Relaxed structures from a DFT study of the (10-17)[1-210] symmetric tilt grain boundary in hcp Ru

They can include metastable forms and reference structures, such as a clean host or a free molecule. Learned potentials proposed many of the starting structures, and made any amorphous part.

One form of the boundary (Ru94), relaxed in r2SCAN:
94
Lattice="2.7041 0 0 -1.3521 16.9378 0 0 0 28.1792" pbc="T T T"
Ru 1.352 16.726 0.381
Ru 1.352 8.595 0.536
Ru 1.352 1.989 0.919
Ru 0 10.869 1.141
Ru 0 4.358 1.41
Ru 1.352 13.13 1.668
Ru 1.352 6.525 2.204
Ru 0 15.424 2.236
Ru 0 8.838 2.759
Ru 0 0.809 2.975
Ru 1.352 3.066 3.174
Ru 1.352 11.062 3.46
Ru 0 13.345 3.917
Ru 0 5.223 4.039
Ru 1.352 15.587 4.409
Ru 1.352 7.493 4.614
Ru 0 2.615 5.243
Ru 0 9.716 5.286
Ru 1.352 0.463 5.649
Ru 1.352 12.281 5.868
Ru 0 14.386 6.323
Ru 0 6.157 6.466
Ru 1.352 4.003 6.941
Ru 1.352 10.355 7.426
Ru 0 1.617 7.596
Ru 0 8.269 7.943
Ru 0 16.324 8.127
Ru 1.352 14.084 8.57
Ru 1.352 5.976 8.656
Ru 0 3.701 9.188
Ru 0 11.822 9.178
Ru 1.352 1.449 9.821
Ru 1.352 9.475 9.827
Ru 1.352 16.091 10.321
Ru 0 7.262 10.475
Ru 0 13.825 10.885
Ru 1.352 4.979 11.069
Ru 1.352 11.542 11.41
Ru 0 2.738 11.665
Ru 0 9.293 12.118
Ru 1.352 0.449 12.23
Ru 1.352 7.043 12.733
Ru 1.352 15.109 12.729
Ru 0 4.79 13.341
Ru 0 12.846 13.309
Ru 1.352 2.515 13.904
Ru 1.352 10.564 13.935
Ru 0 0.212 14.471
Ru 0 8.343 14.626
Ru 0 14.949 15.009
Ru 1.352 6.069 15.23
Ru 1.352 12.579 15.499
Ru 0 3.808 15.757
Ru 1.352 1.514 16.325
Ru 0 10.413 16.293
Ru 1.352 8.1 16.849
Ru 1.352 16.129 17.064
Ru 0 13.872 17.263
Ru 0 5.876 17.549
Ru 1.352 3.593 18.006
Ru 1.352 11.715 18.129
Ru 0 1.35 18.498
Ru 0 9.444 18.704
Ru 1.352 14.323 19.333
Ru 1.352 7.222 19.375
Ru 0 16.475 19.739
Ru 0 4.657 19.957
Ru 1.352 2.552 20.413
Ru 1.352 10.781 20.556
Ru 0 12.934 21.03
Ru 0 6.582 21.516
Ru 1.352 15.321 21.685
Ru 1.352 8.669 22.032
Ru 1.352 0.613 22.216
Ru 0 2.854 22.659
Ru 0 10.961 22.745
Ru 1.352 5.116 23.268
Ru 1.352 13.236 23.278
Ru 0 7.463 23.917
Ru 0 15.489 23.91
Ru 0 0.847 24.411
Ru 1.352 9.676 24.564
Ru 1.352 3.113 24.975
Ru 0 11.959 25.159
Ru 0 5.396 25.499
Ru 1.352 14.2 25.755
Ru 1.352 7.645 26.207
Ru 0 16.489 26.32
Ru 0 1.829 26.818
Ru 0 9.895 26.822
Ru 1.352 4.092 27.399
Ru 1.352 12.148 27.431
Ru 0 6.374 28.025
Ru 0 14.423 27.994

One form of the boundary (Ru92), relaxed in r2SCAN:
92
Lattice="2.7041 0 0 -1.3521 16.9378 0 0 0 27.5573" pbc="T T T"
Ru 2.028 3.605 0.436
Ru 0.676 12.468 0.466
Ru 0.676 5.886 0.952
Ru -0.676 14.694 1.158
Ru 2.028 8.153 1.542
Ru 2.028 0.049 1.772
Ru 0.676 10.404 2.112
Ru 0.676 2.303 2.338
Ru 2.028 4.601 2.826
Ru -0.676 12.633 2.755
Ru 0.676 6.876 3.412
Ru 0.676 14.941 3.414
Ru 0.676 0.222 4.042
Ru -0.676 9.177 4
Ru 2.028 2.567 4.587
Ru 0.676 11.415 4.626
Ru 0.676 4.82 5.045
Ru -0.676 13.608 5.181
Ru 2.028 7.202 5.617
Ru 0.676 15.898 6.124
Ru 0.676 9.302 6.286
Ru 0.676 1.261 6.402
Ru 2.028 3.799 7.003
Ru 0.676 12.012 7.116
Ru 0.676 5.896 7.372
Ru -0.676 14.146 7.634
Ru -0.676 10.189 8.409
Ru 2.028 1.859 8.5
Ru -0.676 16.612 8.579
Ru 0.676 7.96 8.924
Ru 2.028 5.682 9.576
Ru 0.676 14.579 9.705
Ru -0.676 12.333 9.875
Ru 0.676 3.435 10.114
Ru 0.676 10.041 10.639
Ru 2.028 1.033 10.836
Ru 2.028 7.739 11.165
Ru -0.676 15.863 11.486
Ru 0.676 5.449 11.827
Ru 0.676 13.504 11.963
Ru 2.028 3.168 12.364
Ru -0.676 11.306 12.479
Ru 0.676 9.005 13.049
Ru 0.676 0.947 13.096
Ru 2.028 6.749 13.626
Ru 0.676 15.59 13.672
Ru 0.676 4.469 14.245
Ru -0.676 13.332 14.215
Ru 0.676 11.052 14.731
Ru 2.028 2.244 14.936
Ru -0.676 8.785 15.321
Ru -0.676 16.889 15.55
Ru 0.676 6.534 15.891
Ru 0.676 14.635 16.117
Ru 2.028 4.305 16.534
Ru -0.676 12.337 16.604
Ru 0.676 1.997 17.192
Ru 0.676 10.062 17.19
Ru 2.028 7.76 17.779
Ru 0.676 16.716 17.821
Ru 0.676 5.523 18.404
Ru -0.676 14.37 18.366
Ru 0.676 12.117 18.824
Ru 2.028 3.33 18.96
Ru -0.676 9.736 19.395
Ru 0.676 1.04 19.902
Ru 0.676 7.635 20.065
Ru 0.676 15.676 20.181
Ru -0.676 13.139 20.782
Ru 0.676 4.926 20.895
Ru 0.676 11.042 21.151
Ru 2.028 2.792 21.412
Ru 2.028 6.749 22.188
Ru -0.676 15.079 22.279
Ru 2.028 0.326 22.358
Ru 0.676 8.978 22.703
Ru -0.676 11.256 23.355
Ru 0.676 2.359 23.484
Ru 2.028 4.605 23.654
Ru 0.676 13.502 23.893
Ru 0.676 6.897 24.418
Ru -0.676 15.904 24.614
Ru -0.676 9.199 24.943
Ru 2.028 1.075 25.264
Ru 0.676 11.489 25.606
Ru 0.676 3.434 25.741
Ru -0.676 13.77 26.143
Ru 2.028 5.632 26.258
Ru 0.676 7.933 26.828
Ru 0.676 15.991 26.875
Ru -0.676 10.189 27.405
Ru 0.676 1.348 27.45

One form of the boundary (Ru96), relaxed in r2SCAN:
96
Lattice="2.7041 0 0 -1.3521 16.9378 0 0 0 28.6985" pbc="T T T"
Ru 0 1.466 0.025
Ru 1.352 10.335 0.02
Ru 1.352 3.798 0.551
Ru 0 12.563 0.657
Ru 0 6.008 1.102
Ru 1.352 14.857 1.242
Ru 1.352 8.333 1.627
Ru 1.352 0.182 1.917
Ru 0 10.472 2.31
Ru 0 2.504 2.374
Ru 1.352 12.824 2.888
Ru 1.352 4.867 3.083
Ru 0 7.059 3.413
Ru 0 14.955 3.445
Ru 0 0.503 4.162
Ru 1.352 9.172 4.439
Ru 1.352 2.741 4.512
Ru 0 11.476 4.653
Ru 1.352 6.627 5.578
Ru 0 15.84 5.72
Ru 1.352 13.569 5.762
Ru 0 4.396 6.053
Ru 0 8.605 6.747
Ru 1.352 10.775 6.728
Ru 1.352 1.99 6.856
Ru 1.352 16.888 7.572
Ru 0 6.333 7.846
Ru 0 14.52 7.908
Ru 1.352 4.152 8.329
Ru 1.352 12.395 8.557
Ru 0 10.049 9.017
Ru 0 1.967 9.093
Ru 1.352 7.841 9.492
Ru 0 16.611 9.725
Ru 0 5.483 10.253
Ru 1.352 14.414 10.251
Ru 0 12.12 10.741
Ru 1.352 3.272 10.902
Ru 1.352 9.842 11.279
Ru 0 1.003 11.53
Ru 0 7.573 11.828
Ru 0 15.651 12.123
Ru 1.352 5.32 12.512
Ru 1.352 13.395 12.661
Ru 0 3.07 13.166
Ru 0 11.109 13.161
Ru 1.352 8.859 13.727
Ru 1.352 0.774 13.772
Ru 0 6.602 14.369
Ru 1.352 15.472 14.374
Ru 0 13.14 14.9
Ru 1.352 4.375 15.006
Ru 1.352 10.93 15.451
Ru 0 2.081 15.591
Ru 0 8.605 15.976
Ru 0 16.756 16.266
Ru 1.352 6.466 16.659
Ru 1.352 14.434 16.723
Ru 0 4.114 17.237
Ru 0 12.07 17.432
Ru 1.352 1.983 17.795
Ru 1.352 9.879 17.762
Ru 1.352 16.435 18.511
Ru 0 7.766 18.789
Ru 0 14.196 18.861
Ru 1.352 5.462 19.003
Ru 0 10.311 19.927
Ru 1.352 1.098 20.069
Ru 0 3.369 20.111
Ru 1.352 12.541 20.402
Ru 0 6.163 21.078
Ru 1.352 8.332 21.097
Ru 0 14.948 21.206
Ru 0 0.05 21.921
Ru 1.352 10.605 22.195
Ru 1.352 2.417 22.257
Ru 0 12.786 22.678
Ru 0 4.543 22.906
Ru 1.352 6.889 23.366
Ru 1.352 14.971 23.442
Ru 0 9.097 23.841
Ru 1.352 0.327 24.074
Ru 0 2.524 24.601
Ru 1.352 11.454 24.603
Ru 1.352 4.818 25.09
Ru 0 13.666 25.251
Ru 0 7.096 25.628
Ru 1.352 15.934 25.879
Ru 1.352 9.364 26.177
Ru 1.352 1.287 26.472
Ru 0 11.618 26.861
Ru 0 3.543 27.01
Ru 1.352 5.829 27.51
Ru 1.352 13.868 27.516
Ru 0 8.079 28.076
Ru 0 16.164 28.121

The cleaved cell (Ru94), relaxed in r2SCAN:
94
Lattice="2.7041 0 0 -1.3521 16.9378 0 0 0 41.1792" pbc="T T F"
Ru 0.001 1.55 6.681
Ru 0.001 8.1 7.134
Ru 0.001 16.338 7.199
Ru 1.353 5.954 7.709
Ru 1.353 14.025 7.74
Ru 0.001 3.682 8.219
Ru 0.001 11.783 8.315
Ru 1.353 1.404 8.809
Ru 1.353 9.506 8.813
Ru 1.353 16.06 9.375
Ru 0.001 7.204 9.481
Ru 0.001 13.796 9.897
Ru 1.353 4.954 10.076
Ru 1.353 11.52 10.503
Ru 0.001 2.707 10.663
Ru 0.001 9.259 11.113
Ru 1.353 0.42 11.249
Ru 1.353 7.003 11.745
Ru 1.353 15.081 11.792
Ru 0.001 4.747 12.354
Ru 0.001 12.823 12.355
Ru 1.353 2.477 12.914
Ru 1.353 10.52 12.96
Ru 0.001 0.189 13.517
Ru 0.001 8.307 13.648
Ru 0.001 14.919 14.057
Ru 1.353 6.039 14.249
Ru 1.353 12.546 14.541
Ru 0.001 3.783 14.786
Ru 0.001 10.38 15.322
Ru 1.353 1.492 15.353
Ru 1.353 8.066 15.881
Ru 1.353 16.103 16.099
Ru 0.001 13.838 16.301
Ru 0.001 5.844 16.577
Ru 1.353 3.56 17.016
Ru 1.353 11.678 17.177
Ru 0.001 1.324 17.537
Ru 0.001 9.405 17.716
Ru 1.353 7.183 18.405
Ru 1.353 14.287 18.365
Ru 0.001 16.444 18.761
Ru 0.001 4.63 18.967
Ru 1.353 2.526 19.449
Ru 1.353 10.732 19.586
Ru 0.001 12.885 20.047
Ru 0.001 6.522 20.558
Ru 1.353 15.294 20.712
Ru 1.353 8.616 21.06
Ru 1.353 0.579 21.249
Ru 0.001 2.814 21.727
Ru 0.001 10.919 21.771
Ru 1.353 5.072 22.335
Ru 1.353 13.204 22.298
Ru 0.001 15.456 22.936
Ru 0.001 7.407 22.959
Ru 0.001 0.817 23.455
Ru 1.353 9.631 23.584
Ru 1.353 3.07 24.038
Ru 0.001 11.927 24.174
Ru 0.001 5.343 24.567
Ru 1.353 14.179 24.773
Ru 1.353 7.593 25.229
Ru 0.001 16.463 25.345
Ru 0.001 9.869 25.824
Ru 0.001 1.789 25.898
Ru 1.353 12.135 26.434
Ru 1.353 4.049 26.471
Ru 0.001 14.408 27.025
Ru 0.001 6.298 27.068
Ru 1.353 16.665 27.617
Ru 1.353 8.563 27.676
Ru 1.353 1.983 28.19
Ru 0.001 10.833 28.281
Ru 0.001 4.25 28.758
Ru 1.353 13.108 28.875
Ru 1.353 6.512 29.347
Ru 0.001 15.376 29.499
Ru 0.001 8.786 29.926
Ru 0.001 0.699 30.067
Ru 1.353 11.067 30.539
Ru 1.353 2.964 30.649
Ru 0.001 13.308 31.146
Ru 0.001 5.225 31.217
Ru 1.353 7.495 31.79
Ru 1.353 15.628 31.776
Ru 1.353 0.95 32.256
Ru 0.001 9.754 32.374
Ru 0.001 3.221 32.825
Ru 1.353 12.078 32.991
Ru 1.353 5.455 33.391
Ru 0.001 14.225 33.478
Ru 0.001 7.752 33.973
Ru 1.353 9.904 34.499

The cleaved cell (Ru94), relaxed in r2SCAN:
94
Lattice="2.7041 0 0 -1.3521 16.9378 0 0 0 41.1792" pbc="T T F"
Ru 1.353 10.351 6.895
Ru 0.001 1.56 7.043
Ru 0.001 8.221 7.464
Ru 0.001 16.34 7.551
Ru 1.353 5.903 8.051
Ru 1.353 14.025 8.092
Ru 0.001 3.7 8.557
Ru 0.001 11.78 8.589
Ru 1.353 1.388 9.174
Ru 1.353 9.45 9.23
Ru 1.353 16.062 9.725
Ru 0.001 7.201 9.84
Ru 0.001 13.792 10.266
Ru 1.353 4.94 10.421
Ru 1.353 11.517 10.86
Ru 0.001 2.697 11.013
Ru 0.001 9.244 11.497
Ru 1.353 0.413 11.609
Ru 1.353 6.988 12.107
Ru 1.353 15.069 12.147
Ru 0.001 4.738 12.705
Ru 0.001 12.813 12.71
Ru 1.353 2.469 13.27
Ru 1.353 10.517 13.344
Ru 0.001 0.182 13.872
Ru 0.001 8.296 14.012
Ru 0.001 14.913 14.407
Ru 1.353 6.03 14.61
Ru 1.353 12.544 14.901
Ru 0.001 3.775 15.137
Ru 1.353 1.481 15.707
Ru 0.001 10.372 15.687
Ru 1.353 8.056 16.246
Ru 1.353 16.094 16.469
Ru 0.001 13.83 16.656
Ru 0.001 5.837 16.934
Ru 1.353 3.553 17.372
Ru 1.353 11.671 17.531
Ru 0.001 1.321 17.889
Ru 0.001 9.398 18.085
Ru 1.353 14.292 18.722
Ru 1.353 7.173 18.768
Ru 0.001 16.445 19.119
Ru 0.001 4.626 19.323
Ru 1.353 2.523 19.806
Ru 1.353 10.733 19.947
Ru 0.001 12.888 20.403
Ru 0.001 6.519 20.918
Ru 1.353 15.293 21.071
Ru 1.353 8.614 21.412
Ru 1.353 0.579 21.607
Ru 0.001 2.816 22.078
Ru 0.001 10.918 22.128
Ru 1.353 5.071 22.694
Ru 1.353 13.201 22.66
Ru 0.001 7.409 23.317
Ru 0.001 15.457 23.292
Ru 0.001 0.816 23.81
Ru 1.353 9.628 23.946
Ru 1.353 3.071 24.396
Ru 0.001 11.928 24.525
Ru 0.001 5.343 24.923
Ru 1.353 14.176 25.127
Ru 1.353 7.597 25.598
Ru 0.001 16.46 25.704
Ru 0.001 1.787 26.248
Ru 0.001 9.868 26.177
Ru 1.353 4.047 26.826
Ru 1.353 12.131 26.795
Ru 0.001 6.299 27.427
Ru 0.001 14.4 27.376
Ru 1.353 16.66 27.971
Ru 1.353 8.559 28.055
Ru 1.353 1.981 28.543
Ru 0.001 10.834 28.635
Ru 0.001 4.247 29.107
Ru 1.353 13.097 29.247
Ru 1.353 6.512 29.706
Ru 0.001 15.372 29.846
Ru 0.001 8.799 30.303
Ru 0.001 0.696 30.414
Ru 1.353 11.045 30.91
Ru 1.353 2.958 31.005
Ru 0.001 5.216 31.549
Ru 0.001 13.31 31.499
Ru 1.353 15.622 32.12
Ru 1.353 7.495 32.16
Ru 1.353 0.957 32.61
Ru 0.001 9.77 32.752
Ru 0.001 3.18 33.166
Ru 1.353 12.064 33.271
Ru 1.353 5.48 33.74
Ru 0.001 14.219 33.828
Ru 0.001 7.615 34.284
